Relaxed surfaces of ScCo2Si (Fm-3m)

Miller indices refer to the conventional cell with roughly a = 5.8 Å. A slab's termination, or an adsorbate's site, needn't be the most stable one. Unless it was free, the lattice is the bulk crystal's, which may come from another functional.

A (110) slab (12 Co, 6 Sc and 6 Si atoms), relaxed in r2SCAN:
24
Lattice="4.1816 0 0 0 5.7182 0 0 0 25.354" pbc="T T F"
Sc 0 2.859 7.222
Co 2.091 1.292 7.55
Co 2.091 4.427 7.55
Si 0 0 7.58
Si 2.091 2.859 9.42
Co 0 1.478 9.493
Co 0 4.241 9.493
Sc 2.091 0 9.621
Si 0 0 11.647
Sc 0 2.859 11.612
Co 2.091 1.441 11.654
Co 2.091 4.277 11.653
Sc 2.091 0 13.742
Co 0 1.418 13.701
Si 2.091 2.859 13.707
Co 0 4.3 13.701
Sc 0 2.859 15.733
Si 0 0 15.934
Co 2.091 1.382 15.861
Co 2.091 4.336 15.861
Co 0 1.567 17.804
Si 2.091 2.859 17.774
Co 0 4.15 17.804
Sc 2.091 0 18.132

A (331) slab (32 Co, 16 Sc and 16 Si atoms, net moment 1 μB), relaxed in r2SCAN:
64
Lattice="4.1816 0 0 0 17.6568 0 0 0 25.7337" pbc="T T F"
Sc 0 13.759 7.488
Co 0 6.483 7.995
Co 2.091 15.345 7.973
Si 2.091 7.778 8.31
Si 0 16.603 8.272
Co 2.091 0.22 8.528
Co 0 9.071 8.508
Sc 2.091 10.676 8.544
Sc 0 1.814 8.575
Co 2.091 3.293 9.199
Co 0 12.033 9.228
Si 0 4.573 9.542
Si 2.091 13.376 9.461
Co 2.091 5.872 9.713
Co 0 14.743 9.822
Sc 0 7.319 10.244
Sc 2.091 16.151 10.255
Co 2.091 8.784 10.486
Co 0 17.617 10.468
Si 2.091 1.319 10.714
Si 0 10.118 10.742
Co 0 2.639 11.095
Co 2.091 11.469 11.089
Sc 2.091 4.048 11.523
Sc 0 12.874 11.519
Co 0 5.422 11.873
Co 2.091 14.259 11.874
Si 2.091 6.859 12.205
Si 0 15.675 12.226
Co 0 8.257 12.551
Co 2.091 17.083 12.557
Sc 0 0.793 12.861
Sc 2.091 9.63 12.872
Co 2.091 2.166 13.183
Co 0 10.996 13.177
Si 0 3.564 13.528
Si 2.091 12.405 13.507
Co 2.091 5.001 13.86
Co 0 13.82 13.86
Sc 0 6.375 14.211
Sc 2.091 15.205 14.215
Co 2.091 7.784 14.638
Co 0 16.611 14.645
Si 2.091 0.305 14.992
Si 0 9.104 15.02
Co 0 1.639 15.247
Co 2.091 10.463 15.266
Sc 2.091 3.103 15.49
Sc 0 11.929 15.479
Co 2.091 13.336 15.912
Co 0 4.551 16.02
Si 2.091 5.849 16.191
Si 0 14.703 16.272
Co 0 7.129 16.535
Co 2.091 16.047 16.506
Co 2.091 1.352 17.226
Sc 2.091 8.608 17.159
Co 0 10.202 17.206
Sc 0 17.404 17.19
Si 0 2.645 17.423
Si 2.091 11.476 17.461
Co 2.091 3.939 17.739
Co 0 12.734 17.761
Sc 2.091 14.321 18.246

A (210) slab (40 Co, 20 Sc and 20 Si atoms, net moment 2.2 μB), relaxed in r2SCAN:
80
Lattice="5.9137 0 0 0 12.8749 0 0 0 28.0324" pbc="T T F"
Co 1.419 12.154 7.642
Co 4.495 12.154 7.642
Sc 2.957 10.079 7.919
Sc 0 3.667 8.006
Si 0 10.243 8.201
Si 2.957 3.546 8.279
Co 1.586 1.743 8.791
Co 4.328 1.743 8.791
Co 1.262 8.272 8.859
Co 4.651 8.272 8.859
Sc 2.957 6.277 9.054
Si 2.957 12.651 9.428
Si 0 6.278 9.494
Sc 0 12.701 9.514
Co 1.457 4.32 10.009
Co 4.457 4.32 10.009
Co 1.535 10.72 10.07
Co 4.379 10.72 10.07
Si 2.957 8.753 10.619
Si 0 2.378 10.676
Sc 2.957 2.347 10.784
Sc 0 8.806 10.824
Co 1.554 6.809 11.297
Co 4.36 6.809 11.297
Co 1.496 0.404 11.443
Co 4.418 0.404 11.443
Sc 0 4.91 12.027
Si 2.957 4.911 12.015
Si 0 11.34 12.072
Sc 2.957 11.315 12.055
Co 1.475 2.975 12.714
Co 4.439 2.975 12.714
Co 1.495 9.379 12.732
Co 4.419 9.379 12.732
Sc 2.957 7.427 13.337
Sc 0 1.022 13.358
Si 2.957 1.005 13.37
Si 0 7.423 13.369
Co 1.47 5.493 14.016
Co 4.444 5.493 14.016
Co 1.472 11.931 14.016
Co 4.441 11.931 14.016
Si 0 3.564 14.664
Sc 2.957 3.56 14.695
Sc 0 9.964 14.675
Si 2.957 9.982 14.662
Co 1.495 1.608 15.301
Co 4.419 1.608 15.301
Co 1.475 8.012 15.318
Co 4.439 8.012 15.318
Sc 0 6.076 16.005
Si 2.957 6.076 16.018
Si 0 12.522 15.96
Sc 2.957 12.547 15.977
Co 1.496 10.582 16.59
Co 4.418 10.582 16.59
Co 1.554 4.178 16.735
Co 4.36 4.178 16.735
Sc 0 2.18 17.209
Sc 2.957 8.639 17.249
Si 2.957 2.233 17.414
Si 0 8.609 17.356
Co 1.535 0.267 17.963
Co 4.379 0.267 17.963
Co 1.457 6.667 18.024
Co 4.457 6.667 18.024
Si 0 4.709 18.538
Sc 0 11.161 18.519
Si 2.957 11.21 18.605
Sc 2.957 4.71 18.979
Co 1.262 2.715 19.174
Co 4.651 2.715 19.174
Co 1.586 9.243 19.242
Co 4.328 9.243 19.242
Si 0 0.744 19.831
Si 2.957 7.441 19.753
Sc 0 7.32 20.027
Sc 2.957 0.908 20.113
Co 1.419 11.708 20.39
Co 4.495 11.708 20.39
